Relaxed structures: Fm-3m Au(100) on Cm AlGa3N4(010) [wurtzite (11-20)]

13 cells of Au(100) on 2 of AlGa3N4(010), with [05-1] along [101]; the film is strained by +4.5% and −2.0% in the plane and −2.0% along its normal. The learned potential PET-MAD placed the film on the substrate, for up to three pairs of terminations. DFT then relaxed up to 6 Å on each side of the interface, with the rest of the substrate held and the rest of the film rigid, and the same atoms of each slab alone.

The interface (Al24Au78Ga72N96), relaxed in r2SCAN+rVV10:
270
Lattice="0.0009 10.2742 0 -10.9508 0 0 0 0 43.2" pbc="T T F"
N -10.074 0.645 6.782
N -4.598 0.645 6.782
N -10.047 5.853 6.825
N -4.572 5.853 6.825
N -8.239 8.364 6.838
N -2.763 8.364 6.838
N -8.195 3.216 6.891
N -2.72 3.216 6.891
Ga -9.868 2.449 7.047
Ga -4.393 2.449 7.047
Ga -8.413 5.029 7.032
Ga -2.938 5.029 7.032
Ga -8.393 10.172 7.035
Ga -2.918 10.172 7.035
Al -9.858 7.612 7.066
Al -4.383 7.612 7.066
Ga -5.501 0.002 8.351
Ga -0.025 0.002 8.351
N -7.305 0.691 8.391
N -1.829 0.691 8.391
Al -7.286 2.589 8.383
Al -1.81 2.589 8.383
N -5.515 3.203 8.401
N -0.04 3.203 8.401
Ga -5.489 5.155 8.351
Ga -0.014 5.155 8.351
N -7.301 5.781 8.393
N -1.826 5.781 8.393
Ga -7.281 7.72 8.362
Ga -1.806 7.72 8.362
N -10.914 8.324 8.416
N -5.439 8.324 8.416
Ga -8.213 0.014 10.008
Ga -2.738 0.014 10.008
N -10.051 0.633 9.971
N -4.576 0.633 9.971
Ga -10.031 2.582 10.009
Ga -4.556 2.582 10.009
N -8.167 3.173 9.99
N -2.692 3.173 9.99
Ga -8.22 5.136 10.002
Ga -2.744 5.136 10.002
N -10.042 5.814 9.976
N -4.567 5.814 9.976
Al -10.029 7.716 10.008
Al -4.553 7.716 10.008
N -8.237 8.336 9.984
N -2.762 8.336 9.984
N -7.292 0.689 11.565
N -1.817 0.689 11.565
Al -7.297 2.587 11.565
Al -1.822 2.587 11.565
N -5.51 3.205 11.565
N -0.035 3.205 11.565
Ga -10.941 5.158 11.565
Ga -5.465 5.158 11.565
N -7.299 5.774 11.565
N -1.823 5.774 11.565
Ga -7.298 7.718 11.565
Ga -1.823 7.718 11.565
N -10.909 8.312 11.565
N -5.434 8.312 11.565
Ga -5.475 10.273 11.565
Ga 0.001 10.273 11.565
Ga -8.204 0.021 13.146
Ga -2.728 0.021 13.146
N -10.037 0.637 13.146
N -4.562 0.637 13.146
Ga -10.037 2.581 13.146
Ga -4.561 2.581 13.146
N -8.172 3.175 13.146
N -2.697 3.175 13.146
Ga -8.213 5.136 13.146
Ga -2.737 5.136 13.146
N -10.03 5.827 13.146
N -4.554 5.827 13.146
Al -10.035 7.724 13.146
Al -4.559 7.724 13.146
N -8.247 8.342 13.146
N -2.772 8.342 13.146
N -7.292 0.689 14.726
N -1.817 0.689 14.726
Al -7.297 2.587 14.726
Al -1.822 2.587 14.726
N -5.51 3.205 14.726
N -0.035 3.205 14.726
Ga -10.941 5.158 14.726
Ga -5.465 5.158 14.726
N -7.299 5.774 14.726
N -1.823 5.774 14.726
Ga -7.298 7.718 14.726
Ga -1.823 7.718 14.726
N -10.909 8.312 14.726
N -5.434 8.312 14.726
Ga -5.475 10.273 14.726
Ga 0.001 10.273 14.726
Ga -8.204 0.021 16.307
Ga -2.728 0.021 16.307
N -10.037 0.637 16.307
N -4.562 0.637 16.307
Ga -10.037 2.581 16.307
Ga -4.561 2.581 16.307
N -8.172 3.175 16.307
N -2.697 3.175 16.307
Ga -8.213 5.136 16.307
Ga -2.737 5.136 16.307
N -10.03 5.827 16.307
N -4.554 5.827 16.307
Al -10.035 7.724 16.307
Al -4.559 7.724 16.307
N -8.247 8.342 16.307
N -2.772 8.342 16.307
N -7.292 0.689 17.888
N -1.817 0.689 17.888
Al -7.297 2.587 17.888
Al -1.822 2.587 17.888
N -5.51 3.205 17.888
N -0.035 3.205 17.888
Ga -10.941 5.158 17.888
Ga -5.465 5.158 17.888
N -7.299 5.774 17.888
N -1.823 5.774 17.888
Ga -7.298 7.718 17.888
Ga -1.823 7.718 17.888
N -10.909 8.312 17.888
N -5.434 8.312 17.888
Ga -5.475 10.273 17.888
Ga 0.001 10.273 17.888
Ga -8.201 0.018 19.475
Ga -2.726 0.019 19.468
N -10.033 0.64 19.471
N -4.56 0.635 19.476
Ga -10.033 2.581 19.467
Ga -4.563 2.577 19.465
N -8.173 3.174 19.471
N -2.702 3.179 19.458
Ga -8.212 5.134 19.468
Ga -2.738 5.138 19.459
N -10.026 5.822 19.465
N -4.556 5.819 19.468
Al -10.028 7.723 19.455
Al -4.561 7.721 19.459
N -8.242 8.341 19.472
N -2.773 8.344 19.465
N -1.806 0.682 21.047
Al -7.301 2.568 21.049
Al -1.813 2.581 21.019
N -5.517 3.188 21.041
Ga -10.937 5.149 21.038
Ga -5.486 5.135 21.03
N -1.811 5.79 21.026
Ga -1.812 7.734 21.034
N -10.907 8.327 21.012
N -5.45 8.318 21.019
Ga -10.933 0.009 21.06
N -7.299 0.67 21.065
N -0.021 3.199 21.054
N -7.306 5.775 21.051
Ga -7.303 7.719 21.059
Ga -5.48 10.272 21.053
Ga -2.73 0.027 22.642
N -4.541 0.633 22.65
Ga -4.575 2.573 22.636
N -8.162 3.187 22.635
N -2.744 3.204 22.561
Ga -8.206 5.131 22.643
Ga -2.762 5.143 22.575
N -4.557 5.816 22.585
N -10.004 5.852 22.607
Al -10.031 7.738 22.6
Al -4.584 7.693 22.578
N -2.827 8.36 22.608
Ga -8.183 0.011 22.698
N -9.998 0.661 22.664
Ga -10.005 2.595 22.667
N -8.252 8.342 22.658
Al -1.758 2.627 24.016
N -0.089 8.365 24.001
N -7.143 0.769 24.115
N -1.755 0.806 24.093
N -0.098 3.356 24.075
Ga -0.042 5.244 24.131
N -1.876 5.802 24.139
Ga -1.835 7.699 24.102
N -5.529 8.245 24.087
Ga -0.062 10.23 24.139
Al -7.222 2.606 24.171
N -5.487 3.282 24.171
Ga -5.425 5.188 24.2
N -7.274 5.738 24.208
Ga -5.447 10.156 24.171
Ga -7.362 7.658 24.259
Au -4.779 7.078 25.838
Au -2.886 4.971 25.883
Au -4.529 2.623 26.007
Au -7.868 4.596 25.962
Au -2.009 1.409 26.339
Au -10.031 6.386 26.253
Au -3.804 9.591 26.309
Au -6.549 0.53 26.418
Au -8.9 2.102 26.358
Au -0.251 3.726 26.366
Au -8.252 8.535 26.426
Au -1.438 7.963 26.602
Au -10.531 10.187 26.612
Au -5.078 5.069 27.744
Au -6.788 2.866 28.124
Au -2.709 3.412 28.202
Au -7.503 6.503 28.172
Au -4.439 1.123 28.336
Au -0.99 5.71 28.285
Au -3.492 7.34 28.329
Au -5.936 8.867 28.283
Au -9.303 4.282 28.353
Au -8.466 0.267 28.51
Au -0.126 1.915 28.492
Au -10.201 8.118 28.505
Au -1.86 9.855 28.53
Au -4.814 3.152 30.228
Au -6.406 0.719 30.33
Au -7.22 4.651 30.286
Au -3.074 5.364 30.292
Au -5.535 6.927 30.275
Au -1.411 7.726 30.34
Au -8.025 8.5 30.335
Au -2.319 1.547 30.377
Au -8.922 2.301 30.369
Au -0.543 3.878 30.363
Au -9.75 6.174 30.375
Au -3.949 9.367 30.362
Au -10.623 10.161 30.394
Au -8.538 0.282 32.345
Au -4.326 1.072 32.345
Au -0.114 1.862 32.345
Au -6.853 2.653 32.345
Au -2.641 3.443 32.345
Au -9.38 4.233 32.345
Au -5.168 5.024 32.345
Au -0.956 5.814 32.345
Au -7.695 6.604 32.345
Au -3.483 7.394 32.345
Au -10.222 8.185 32.345
Au -6.01 8.975 32.345
Au -1.798 9.765 32.345
Au -6.438 0.673 34.373
Au -2.226 1.463 34.373
Au -8.965 2.253 34.373
Au -4.753 3.043 34.373
Au -0.541 3.834 34.373
Au -7.28 4.624 34.373
Au -3.068 5.415 34.373
Au -9.807 6.205 34.373
Au -5.595 6.995 34.373
Au -1.383 7.786 34.373
Au -8.122 8.576 34.373
Au -3.91 9.366 34.373
Au -10.649 10.156 34.373
Au -8.542 0.278 36.368
Au -4.33 1.068 36.368
Au -0.118 1.858 36.368
Au -6.857 2.649 36.368
Au -2.645 3.439 36.368
Au -9.384 4.229 36.368
Au -5.172 5.02 36.368
Au -0.96 5.81 36.368
Au -7.699 6.6 36.368
Au -3.487 7.391 36.368
Au -10.226 8.181 36.368
Au -6.014 8.971 36.368
Au -1.802 9.762 36.368

The strained slab of Fm-3m Au(100) alone (Au78), relaxed in r2SCAN+rVV10:
78
Lattice="0.0009 10.2742 0 -10.9508 0 0 0 0 24" pbc="T T F"
Au -6.394 0.664 7.023
Au -2.184 1.455 7.023
Au -8.922 2.245 7.024
Au -4.708 3.033 7.023
Au -0.499 3.827 7.024
Au -7.238 4.616 7.024
Au -3.026 5.407 7.024
Au -9.769 6.201 7.024
Au -5.556 6.989 7.025
Au -1.343 7.779 7.024
Au -8.084 8.571 7.023
Au -3.869 9.36 7.023
Au -10.606 10.149 7.023
Au -8.504 0.271 9.004
Au -4.292 1.059 9.005
Au -0.08 1.851 9.002
Au -6.818 2.64 9.002
Au -2.607 3.43 9.004
Au -9.347 4.222 9.001
Au -5.134 5.011 9.001
Au -0.924 5.802 9.004
Au -7.664 6.593 9.001
Au -3.451 7.383 9.002
Au -10.191 8.174 9.005
Au -5.978 8.963 9.004
Au -1.765 9.754 9.003
Au -6.4 0.665 10.998
Au -2.188 1.456 10.998
Au -8.927 2.248 10.998
Au -4.715 3.037 10.998
Au -0.502 3.827 10.998
Au -7.241 4.617 10.996
Au -3.031 5.408 10.997
Au -9.768 6.197 10.998
Au -5.558 6.987 10.997
Au -1.346 7.778 10.998
Au -8.084 8.568 10.998
Au -3.872 9.358 10.998
Au -10.611 10.15 10.999
Au -8.507 0.27 13.009
Au -4.295 1.061 13.009
Au -0.083 1.851 13.009
Au -6.822 2.641 13.009
Au -2.61 3.432 13.009
Au -9.349 4.222 13.009
Au -5.137 5.012 13.009
Au -0.925 5.803 13.009
Au -7.664 6.593 13.009
Au -3.452 7.383 13.009
Au -10.191 8.174 13.009
Au -5.979 8.964 13.009
Au -1.767 9.754 13.009
Au -6.407 0.661 15.037
Au -2.195 1.452 15.037
Au -8.934 2.242 15.037
Au -4.722 3.032 15.037
Au -0.51 3.823 15.037
Au -7.249 4.613 15.037
Au -3.037 5.403 15.037
Au -9.776 6.194 15.037
Au -5.564 6.984 15.037
Au -1.352 7.774 15.037
Au -8.091 8.565 15.037
Au -3.879 9.355 15.037
Au -10.618 10.145 15.037
Au -8.511 0.267 17.032
Au -4.299 1.057 17.032
Au -0.087 1.847 17.032
Au -6.826 2.638 17.032
Au -2.614 3.428 17.032
Au -9.353 4.218 17.032
Au -5.141 5.008 17.032
Au -0.929 5.799 17.032
Au -7.668 6.589 17.032
Au -3.456 7.379 17.032
Au -10.195 8.17 17.032
Au -5.983 8.96 17.032
Au -1.771 9.75 17.032
